Relaxed surfaces of NiTeO4 (P2/c)

Miller indices refer to the conventional cell with roughly a = 4.7 Å, b = 5.6 Å, c = 4.9 Å, beta = 90.2°. A slab's termination, or an adsorbate's site, needn't be the most stable one. Unless it was free, the lattice is the bulk crystal's, which may come from another functional.

A (11-1) slab (16 Ni, 64 O and 16 Te atoms), relaxed in r2SCAN:
96
Lattice="7.2268 0 0 1.6013 12.1355 0 0 0 25.4348" pbc="T T F"
O 5.836 5.525 7.184
O 3.024 11.593 7.184
O 7.463 1.867 7.385
O 4.65 7.935 7.385
O 4.759 2.965 7.522
O 1.946 9.033 7.522
Ni 5.599 1.282 8.036
Ni 2.786 7.349 8.036
Te 1.791 1.193 8.147
O 3.158 5.344 8.099
Te 6.205 7.261 8.147
O 7.572 11.411 8.099
O 3.602 0.535 8.158
O 8.016 6.603 8.158
Te 4.84 4.529 8.466
Te 2.027 10.596 8.466
Ni 1.31 4.686 8.659
Ni 5.724 10.753 8.659
O 2.174 2.865 8.962
O 6.588 8.933 8.962
O 6.696 3.97 9.236
O 3.883 10.038 9.236
O 0.963 0.19 9.563
O 5.377 6.258 9.563
O 5.709 1.504 10.067
O 2.896 7.572 10.067
O 4.438 3.841 10.302
O 1.625 9.909 10.302
O 1.781 5.009 10.547
O 6.195 11.076 10.547
Ni 2.571 3.191 10.926
Ni 6.985 9.259 10.926
Te 6.255 3.247 10.987
Te 3.442 9.315 10.987
O 3.075 1.255 11.112
O 7.489 7.323 11.112
O 0.7 2.491 11.322
O 5.114 8.559 11.322
Te 4.752 0.54 11.494
Te 1.939 6.608 11.494
Ni 1.201 0.556 11.552
Ni 5.615 6.623 11.552
O 6.413 4.827 11.952
O 3.6 10.895 11.952
O 3.739 5.956 12.175
O 8.153 12.024 12.175
O 5.29 2.249 12.413
O 2.478 8.317 12.413
O 2.763 3.492 13.021
O 7.177 9.559 13.021
O 1.502 5.852 13.26
O 5.916 11.92 13.26
O 1.641 0.913 13.483
O 6.055 6.981 13.483
Te 3.302 5.201 13.941
Ni 6.852 5.185 13.883
Ni 4.039 11.253 13.883
Te 7.716 11.268 13.941
O 7.353 3.249 14.113
O 4.54 9.317 14.113
O 4.979 4.486 14.323
O 2.166 10.553 14.323
Te 1.799 2.494 14.448
Te 6.213 8.561 14.448
Ni 5.482 2.55 14.509
Ni 2.67 8.617 14.509
O 6.272 0.732 14.888
O 3.46 6.8 14.888
O 3.616 1.899 15.133
O 8.03 7.967 15.133
O 2.345 4.237 15.368
O 6.759 10.304 15.368
O 7.091 5.55 15.872
O 4.278 11.618 15.872
O 1.357 1.77 16.198
O 5.771 7.838 16.199
O 5.879 2.876 16.473
O 3.067 8.943 16.473
Ni 6.744 1.055 16.776
Ni 3.931 7.123 16.776
Te 3.214 1.212 16.969
Te 7.628 7.28 16.969
O 4.896 0.397 17.335
Te 6.263 4.548 17.288
O 4.451 5.206 17.277
O 2.083 6.465 17.335
Te 3.45 10.615 17.288
O 1.639 11.273 17.277
Ni 2.455 4.459 17.399
Ni 6.869 10.526 17.399
O 3.294 2.775 17.913
O 7.708 8.843 17.913
O 0.591 3.874 18.05
O 5.005 9.941 18.05
O 2.217 0.215 18.251
O 6.631 6.283 18.251

A (110) slab (8 Ni, 32 O and 8 Te atoms), relaxed in r2SCAN:
48
Lattice="5.0335 0 0 -0.1857 7.2244 0 0 0 29.4895" pbc="T T F"
O 0.232 6.964 7.098
O 2.563 5.675 8.236
Te 0.95 6.67 8.687
O 1.888 1.189 9.002
O 0.05 4.742 8.974
Ni 1.034 3.017 9.128
O 2.784 3.45 9.762
O 4.308 7.026 9.823
Te 3.434 5.231 9.928
Ni 3.467 1.578 10.093
O 1.764 6.113 10.551
O 0.118 2.422 10.721
O 4.157 5.016 11.656
O 2.53 1.389 11.856
Te 0.877 2.302 12.432
Ni 0.801 5.848 12.359
O 1.643 3.993 12.498
O 0.017 0.486 12.591
O 4.254 2.701 13.41
Ni 3.317 4.567 13.442
O 2.454 6.397 13.4
Te 3.399 0.854 13.614
O 1.746 1.792 14.179
O -0.046 5.404 14.182
O 4.151 0.715 15.307
O 2.359 4.327 15.31
Te 0.705 5.265 15.876
Ni 0.788 1.552 16.048
O 4.884 3.418 16.079
O 1.465 6.947 16.09
O 4.088 5.633 16.898
O 2.462 2.127 16.991
Ni 3.304 0.271 17.13
Te 3.228 3.817 17.057
O 1.575 4.731 17.634
O 4.982 1.104 17.834
O 3.987 3.697 18.768
O 2.34 0.006 18.939
Ni 0.638 4.541 19.396
Te 0.671 0.889 19.561
O 1.321 2.67 19.727
O 4.644 6.318 19.666
Ni 3.071 3.103 20.362
O 4.055 1.377 20.515
O 2.217 4.931 20.488
Te 2.969 6.674 20.802
O 1.542 0.445 21.253
O 3.687 6.38 22.392

A (10-1) slab (12 Ni, 48 O and 12 Te atoms), relaxed in r2SCAN:
72
Lattice="8.7002 0 0 -1.5821 8.5551 0 0 0 23.6416" pbc="T T F"
O 7.888 3.258 7.017
O 2.747 7.536 7.017
O 6.333 1.22 7.428
O 1.192 5.497 7.428
Ni 0.557 1.964 7.647
O 4.306 2.989 7.551
Ni 4.116 6.242 7.647
O -0.836 7.266 7.551
O 2.321 0.865 7.659
Te 6.13 3.247 7.651
O 5.88 5.143 7.659
Te 0.989 7.525 7.651
O 1.634 3.131 8.752
O 5.193 7.408 8.752
Ni 3.289 2.018 9.043
Ni 6.848 6.296 9.043
O 8.449 0.952 9.103
O 3.308 5.23 9.103
Te 6.441 0.637 9.218
Te 1.3 4.914 9.218
O 6.412 2.685 9.491
O 1.271 6.963 9.491
O 4.606 0.583 9.554
O -0.535 4.861 9.554
O 2.181 0.975 10.528
O 5.74 5.252 10.528
O 3.963 3.166 10.797
O -1.178 7.444 10.797
Te 0.373 0.908 10.971
Ni 7.132 3.864 10.979
Te 3.932 5.185 10.971
Ni 1.991 8.142 10.979
O 7.056 0.557 11.095
O 1.915 4.835 11.095
O 0.067 2.713 11.299
O 3.626 6.99 11.299
O 4.429 0.786 12.342
O -0.712 5.063 12.342
O 6.14 2.941 12.547
O 0.999 7.219 12.547
Te 4.122 2.59 12.671
Ni 0.923 3.912 12.662
Te -1.019 6.868 12.671
Ni 4.482 8.189 12.662
O 0.533 0.332 12.845
O 4.092 4.61 12.845
O 2.315 2.524 13.114
O 5.874 6.801 13.114
O -0.11 2.915 14.088
O 3.449 7.193 14.088
O 6.784 0.813 14.15
O 1.643 5.091 14.15
Te 6.754 2.861 14.424
Te 1.613 7.139 14.424
O 4.747 2.546 14.538
O -0.395 6.824 14.539
Ni 1.207 1.48 14.599
Ni 4.766 5.758 14.599
O 2.862 0.368 14.889
O 6.421 4.645 14.889
Te 7.065 0.252 15.99
Ni 3.939 1.534 15.994
O 2.174 2.633 15.982
Te 1.924 4.529 15.99
Ni 7.498 5.812 15.994
O 5.733 6.911 15.982
O 0.19 0.51 16.09
O 3.749 4.787 16.09
O 6.862 2.279 16.214
O 1.721 6.556 16.214
O 5.308 0.24 16.624
O 0.167 4.518 16.625
